Relaxed structures: Mg3HgS4

Biaxial strain was applied to Mg3HgS4 in the (110) plane. Positive strain is tensile. The atoms and the rest of the lattice relaxed, so that the only stress is the imposed one.

Mg3HgS4 (P-43m), relaxed in PBEsol+D4 (our DFT code):
{"group": "P-43m", "cell": {"a": 5.671}, "sites": [["Hg", "1a", 0, 0, 0], ["Mg", "3c", 0, 0.5, 0.5], ["S", "4e", 0.2577, 0.2577, 0.2577]]}

Mg3HgS4 (P-43m), relaxed in vdW-DF-cx (SIESTA):
{"group": "P-43m", "cell": {"a": 5.758}, "sites": [["Hg", "1a", 0, 0, 0], ["Mg", "3c", 0, 0.5, 0.5], ["S", "4e", 0.2579, 0.2579, 0.2579]]}

Mg3HgS4 (P-43m), +1% biaxial strain in the (110) plane, relaxed in r2SCAN (our DFT code):
{"group": "Cmm2", "cell": {"a": 8.02, "b": 8.176, "c": 5.781}, "sites": [["Hg", "2a", 0, 0, 0.0037], ["Mg", "2b", 0, 0.5, 0.0007], ["Mg", "4c", 0.25, 0.25, 0.5017], ["S", "4d", 0.2416, 0.5, 0.7395], ["S", "4e", 0, 0.259, 0.2566]]}

Mg3HgS4 (P-43m), +1% biaxial strain in the (110) plane, relaxed in PBEsol (VASP):
{"group": "Cmm2", "cell": {"a": 7.987, "b": 8.146, "c": 5.76}, "sites": [["Hg", "2a", 0, 0, 0.003], ["Mg", "2b", 0, 0.5, 0.0014], ["Mg", "4c", 0.25, 0.25, 0.5018], ["S", "4d", 0.2421, 0.5, 0.7402], ["S", "4e", 0, 0.2579, 0.2557]]}

Mg3HgS4 (P-43m), +1% biaxial strain in the (110) plane, relaxed in PBEsol+D4 (our DFT code):
{"group": "Cmm2", "cell": {"a": 7.939, "b": 8.1, "c": 5.727}, "sites": [["Hg", "2a", 0, 0, 0.0035], ["Mg", "2b", 0, 0.5, 0.0012], ["Mg", "4c", 0.25, 0.25, 0.5019], ["S", "4d", 0.2424, 0.5, 0.7403], ["S", "4e", 0, 0.2578, 0.2554]]}

Mg3HgS4 (P-43m), +1% biaxial strain in the (110) plane, relaxed in vdW-DF-cx (SIESTA):
{"group": "Cmm2", "cell": {"a": 8.068, "b": 8.225, "c": 5.816}, "sites": [["Hg", "2a", 0, 0, 0.0033], ["Mg", "2b", 0, 0.5, 0.001], ["Mg", "4c", 0.25, 0.25, 0.5017], ["S", "4d", 0.2424, 0.5, 0.7404], ["S", "4e", 0, 0.258, 0.2557]]}

Mg3HgS4 (P-43m), +2% biaxial strain in the (110) plane, relaxed in r2SCAN (our DFT code):
{"group": "Cmm2", "cell": {"a": 7.952, "b": 8.257, "c": 5.838}, "sites": [["Hg", "2a", 0, 0, 0.0071], ["Mg", "2b", 0, 0.5, 0.0011], ["Mg", "4c", 0.25, 0.25, 0.5031], ["S", "4d", 0.242, 0.5, 0.738], ["S", "4e", 0, 0.2592, 0.2548]]}

Mg3HgS4 (P-43m), +2% biaxial strain in the (110) plane, relaxed in PBEsol (VASP):
{"group": "Cmm2", "cell": {"a": 7.914, "b": 8.227, "c": 5.817}, "sites": [["Hg", "2a", 0, 0, 0.0061], ["Mg", "2b", 0, 0.5, 0.0023], ["Mg", "4c", 0.25, 0.25, 0.5034], ["S", "4d", 0.2423, 0.5, 0.7386], ["S", "4e", 0, 0.2579, 0.2538]]}

Mg3HgS4 (P-43m), +2% biaxial strain in the (110) plane, relaxed in PBEsol+D4 (our DFT code):
{"group": "Cmm2", "cell": {"a": 7.863, "b": 8.18, "c": 5.784}, "sites": [["Hg", "2a", 0, 0, 0.0067], ["Mg", "2b", 0, 0.5, 0.0022], ["Mg", "4c", 0.25, 0.25, 0.5036], ["S", "4d", 0.2427, 0.5, 0.7387], ["S", "4e", 0, 0.2578, 0.2533]]}

Mg3HgS4 (P-43m), +2% biaxial strain in the (110) plane, relaxed in vdW-DF-cx (SIESTA):
{"group": "Cmm2", "cell": {"a": 7.992, "b": 8.307, "c": 5.874}, "sites": [["Hg", "2a", 0, 0, 0.0068], ["Mg", "2b", 0, 0.5, 0.0017], ["Mg", "4c", 0.25, 0.25, 0.5033], ["S", "4d", 0.2428, 0.5, 0.7388], ["S", "4e", 0, 0.2581, 0.2537]]}

Mg3HgS4 (P-43m), +3% biaxial strain in the (110) plane, relaxed in r2SCAN (our DFT code):
{"group": "Cmm2", "cell": {"a": 7.889, "b": 8.338, "c": 5.896}, "sites": [["Hg", "2a", 0, 0, 0.0098], ["Mg", "2b", 0, 0.5, 0.0018], ["Mg", "4c", 0.25, 0.25, 0.5043], ["S", "4d", 0.2423, 0.5, 0.7367], ["S", "4e", 0, 0.2593, 0.2532]]}

Mg3HgS4 (P-43m), +3% biaxial strain in the (110) plane, relaxed in PBEsol (VASP):
{"group": "Cmm2", "cell": {"a": 7.846, "b": 8.307, "c": 5.874}, "sites": [["Hg", "2a", 0, 0, 0.0085], ["Mg", "2b", 0, 0.5, 0.0033], ["Mg", "4c", 0.25, 0.25, 0.5048], ["S", "4d", 0.2424, 0.5, 0.7373], ["S", "4e", 0, 0.2578, 0.252]]}

Mg3HgS4 (P-43m), +3% biaxial strain in the (110) plane, relaxed in PBEsol+D4 (our DFT code):
{"group": "Cmm2", "cell": {"a": 7.793, "b": 8.26, "c": 5.841}, "sites": [["Hg", "2a", 0, 0, 0.0093], ["Mg", "2b", 0, 0.5, 0.0032], ["Mg", "4c", 0.25, 0.25, 0.5051], ["S", "4d", 0.2429, 0.5, 0.7372], ["S", "4e", 0, 0.2577, 0.2515]]}

Mg3HgS4 (P-43m), +3% biaxial strain in the (110) plane, relaxed in vdW-DF-cx (SIESTA):
{"group": "Cmm2", "cell": {"a": 7.925, "b": 8.388, "c": 5.931}, "sites": [["Hg", "2a", 0, 0, 0.0101], ["Mg", "2b", 0, 0.5, 0.0019], ["Mg", "4c", 0.25, 0.25, 0.5048], ["S", "4d", 0.2433, 0.5, 0.7374], ["S", "4e", 0, 0.2583, 0.2518]]}

Mg3HgS4 (P-43m), +3% biaxial strain in the (110) plane, other dimensions held, relaxed in r2SCAN (our DFT code):
{"group": "Cmm2", "cell": {"a": 8.095, "b": 8.338, "c": 5.896}, "sites": [["Hg", "2a", 0, 0, 0.0043], ["Mg", "2b", 0, 0.5, 0.0014], ["Mg", "4c", 0.25, 0.25, 0.5022], ["S", "4d", 0.2418, 0.5, 0.7393], ["S", "4e", 0, 0.2586, 0.2557]]}

Mg3HgS4 (P-43m), +3% biaxial strain in the (110) plane, other dimensions held, relaxed in PBEsol (VASP):
{"group": "Cmm2", "cell": {"a": 8.065, "b": 8.307, "c": 5.874}, "sites": [["Hg", "2a", 0, 0, 0.0035], ["Mg", "2b", 0, 0.5, 0.0021], ["Mg", "4c", 0.25, 0.25, 0.5023], ["S", "4d", 0.2424, 0.5, 0.7402], ["S", "4e", 0, 0.2573, 0.2547]]}

Mg3HgS4 (P-43m), +3% biaxial strain in the (110) plane, other dimensions held, relaxed in PBEsol+D4 (our DFT code):
{"group": "Cmm2", "cell": {"a": 8.019, "b": 8.26, "c": 5.841}, "sites": [["Hg", "2a", 0, 0, 0.0039], ["Mg", "2b", 0, 0.5, 0.0021], ["Mg", "4c", 0.25, 0.25, 0.5025], ["S", "4d", 0.2427, 0.5, 0.7403], ["S", "4e", 0, 0.2571, 0.2543]]}

Mg3HgS4 (P-43m), +3% biaxial strain in the (110) plane, other dimensions held, relaxed in vdW-DF-cx (SIESTA):
{"group": "Cmm2", "cell": {"a": 8.144, "b": 8.388, "c": 5.931}, "sites": [["Hg", "2a", 0, 0, 0.0043], ["Mg", "2b", 0, 0.5, 0.0016], ["Mg", "4c", 0.25, 0.25, 0.5023], ["S", "4d", 0.2429, 0.5, 0.7403], ["S", "4e", 0, 0.2574, 0.2545]]}
